Relaxed structures: I4/mmm Sm2O2Te(102) on Pm-3m SrTiO3(100)

1 cell of Sm2O2Te(102) on 4 of SrTiO3(100), with [010] along [010]; the film is strained by +4.2% and −2.2% in the plane and −0.8% along its normal. The learned potential PET-MAD placed the film on the substrate, for up to three pairs of terminations. DFT then relaxed up to 6 Å on each side of the interface, with the rest of the substrate held and the rest of the film rigid, and the same atoms of each slab alone.

The strained slab of I4/mmm Sm2O2Te(102) alone (22 O, 22 Sm and 11 Te atoms), relaxed in r2SCAN+rVV10:
55
Lattice="3.902 0 0 0 15.6079 0 0 0 30.24" pbc="T T F"
Sm 0.037 4.446 6.321
O 1.988 5.45 6.636
Te 1.989 1.844 6.732
O 1.988 13.527 6.83
Sm 0.036 14.481 7.445
Sm 1.988 11.505 7.978
Te 0.037 8.751 8.371
O 0.037 4.682 8.468
O 0.037 12.522 8.55
Sm 1.988 5.714 8.98
Sm 0.037 2.614 9.467
O 1.988 3.62 10.122
Te 1.986 15.338 10.095
O 1.988 11.429 10.194
Sm 0.037 12.353 10.889
Sm 1.987 9.289 11.082
O 0.037 2.469 11.755
Te 0.04 6.367 11.769
O 0.036 10.258 11.788
Sm 1.988 3.288 12.479
Sm 0.037 0.525 12.74
O 1.988 9.165 13.43
Te 1.991 13.063 13.444
O 1.987 1.346 13.463
Sm 0.037 9.984 14.154
Sm 1.988 7.221 14.414
O 0.037 0.253 15.105
Te 0.04 4.151 15.119
O 0.036 8.042 15.138
Sm 1.988 1.072 15.828
Sm 0.037 13.917 16.089
O 1.988 6.948 16.78
Te 1.991 10.846 16.793
O 1.987 14.738 16.813
Sm 0.037 7.768 17.503
Sm 1.988 5.005 17.764
Te 0.04 1.934 18.468
O 0.036 5.825 18.488
O 0.037 13.644 18.455
Sm 1.988 14.526 19.1
Sm 0.036 11.594 19.267
O 1.987 12.417 19.914
O 1.989 4.688 20.028
Te 1.984 8.526 20.059
Sm 0.039 5.637 20.672
Sm 1.99 2.669 21.089
O 0.036 11.367 21.534
O 0.04 3.584 21.584
Te 0.038 15.038 21.764
Sm 1.987 12.312 22.068
Sm 0.034 9.46 22.581
O 1.987 10.325 23.167
Te 1.996 6.364 23.332
O 1.99 2.85 23.388
Sm 0.04 3.782 23.678

The interface (82 O, 22 Sm, 20 Sr, 11 Te and 20 Ti atoms), relaxed in r2SCAN+rVV10:
155
Lattice="3.902 0 0 0 15.6079 0 0 0 50.4" pbc="T T F"
O 1.989 0.035 6.815
O 0.046 1.979 6.821
O 1.989 3.937 6.815
O 0.046 5.881 6.821
O 1.989 7.839 6.815
O 0.046 9.783 6.821
O 1.989 11.741 6.815
O 0.046 13.685 6.821
Ti 1.89 1.905 6.909
Ti 1.89 5.806 6.909
Ti 1.89 9.708 6.909
Ti 1.89 13.61 6.909
Sr 3.867 3.886 8.649
Sr 3.867 7.787 8.649
Sr 3.867 11.69 8.649
Sr 3.867 15.591 8.649
O 1.97 1.957 8.75
O 1.97 5.859 8.75
O 1.97 9.761 8.75
O 1.97 13.663 8.75
O 1.979 0.001 10.701
Ti 1.908 1.948 10.717
O 0.022 1.952 10.7
O 1.979 3.902 10.701
Ti 1.908 5.85 10.717
O 0.022 5.854 10.7
O 1.979 7.804 10.701
O 0.022 9.756 10.7
Ti 1.908 9.752 10.717
O 1.979 11.707 10.701
O 0.022 13.658 10.7
Ti 1.908 13.654 10.717
Sr 0 0 12.639
O 1.951 1.951 12.639
Sr 0 3.902 12.639
O 1.951 5.853 12.639
Sr 0 7.804 12.639
O 1.951 9.755 12.639
Sr 0 11.706 12.639
O 1.951 13.657 12.639
O 1.951 0 14.59
O 0 1.951 14.59
Ti 1.951 1.951 14.59
O 1.951 3.902 14.59
O 0 5.853 14.59
Ti 1.951 5.853 14.59
O 1.951 7.804 14.59
O 0 9.755 14.59
Ti 1.951 9.755 14.59
O 1.951 11.706 14.59
O 0 13.657 14.59
Ti 1.951 13.657 14.59
Sr 0 0 16.541
O 1.951 1.951 16.541
Sr 0 3.902 16.541
O 1.951 5.853 16.541
Sr 0 7.804 16.541
O 1.951 9.755 16.541
Sr 0 11.706 16.541
O 1.951 13.657 16.541
O 1.951 0 18.492
O 0 1.951 18.492
Ti 1.951 1.951 18.492
O 1.951 3.902 18.492
O 0 5.853 18.492
Ti 1.951 5.853 18.492
O 1.951 7.804 18.492
O 0 9.755 18.492
Ti 1.951 9.755 18.492
O 1.951 11.706 18.492
O 0 13.657 18.492
Ti 1.951 13.657 18.492
Sr 3.901 3.88 20.412
O 1.952 5.806 20.437
Sr 3.901 7.85 20.38
O 1.952 9.763 20.401
Sr 3.901 11.741 20.399
O 1.952 13.668 20.432
Sr 3.901 15.562 20.425
O 1.951 1.963 20.477
O 1.951 7.808 22.294
O 0.001 9.797 22.325
O 0 1.939 22.434
O 0.001 5.854 22.382
Ti 1.947 5.895 22.366
Ti 1.948 9.812 22.387
O 1.952 11.713 22.372
O 0.001 13.639 22.418
O 1.951 15.598 22.406
Ti 1.949 1.908 22.461
O 1.951 3.898 22.475
Ti 1.948 13.644 22.493
Sr 3.9 3.869 24.092
Sr 3.901 7.969 24.081
Sr 3.9 15.596 24.232
O 1.953 6.014 24.346
O 1.952 9.732 24.259
Sr 3.898 11.662 24.264
O 1.952 13.591 24.377
O 1.951 1.836 24.468
Sm 1.951 6.532 26.525
O 3.9 0.243 26.706
O 3.901 7.632 26.676
Te 0.001 4.051 27.23
Sm 1.95 1.275 27.258
Sm 3.9 13.923 28.095
Te 1.948 11.195 28.405
O 1.948 14.989 28.582
O 1.95 7.055 28.728
Sm 3.901 8.058 29.141
Sm 1.95 4.978 29.721
Te 3.893 2.037 30.307
O 3.9 5.998 30.33
O 3.899 13.846 30.314
Sm 1.948 14.807 30.995
Sm 3.9 11.729 31.265
O 1.948 4.885 31.937
Te 1.951 8.783 31.95
O 1.948 12.675 31.97
Sm 3.9 5.705 32.66
Sm 1.948 2.942 32.921
O 3.899 3.762 33.645
O 3.899 11.581 33.612
Te 0 15.479 33.625
Sm 1.948 12.4 34.335
Sm 3.899 9.637 34.596
O 1.948 2.669 35.286
Te 1.951 6.567 35.3
O 1.948 10.458 35.32
Sm 3.9 3.488 36.01
Sm 1.948 0.725 36.271
O 3.899 1.546 36.995
O 3.899 9.365 36.961
Te 0 13.263 36.975
Sm 1.948 10.184 37.685
Sm 3.899 7.421 37.946
O 1.948 0.453 38.636
Te 1.951 4.351 38.65
O 1.948 8.242 38.669
Sm 3.9 1.335 39.281
Sm 1.948 14.01 39.449
O 3.899 14.834 40.095
O 3.901 7.105 40.21
Te 3.896 10.943 40.24
Sm 1.95 8.054 40.854
Sm 0 5.085 41.27
O 1.948 13.783 41.715
O 1.952 6 41.766
Te 1.95 1.846 41.946
Sm 3.899 14.728 42.249
Sm 1.946 11.876 42.763
O 3.899 12.742 43.348
Te 0.006 8.781 43.514
O 0 5.266 43.57
Sm 1.952 6.199 43.859
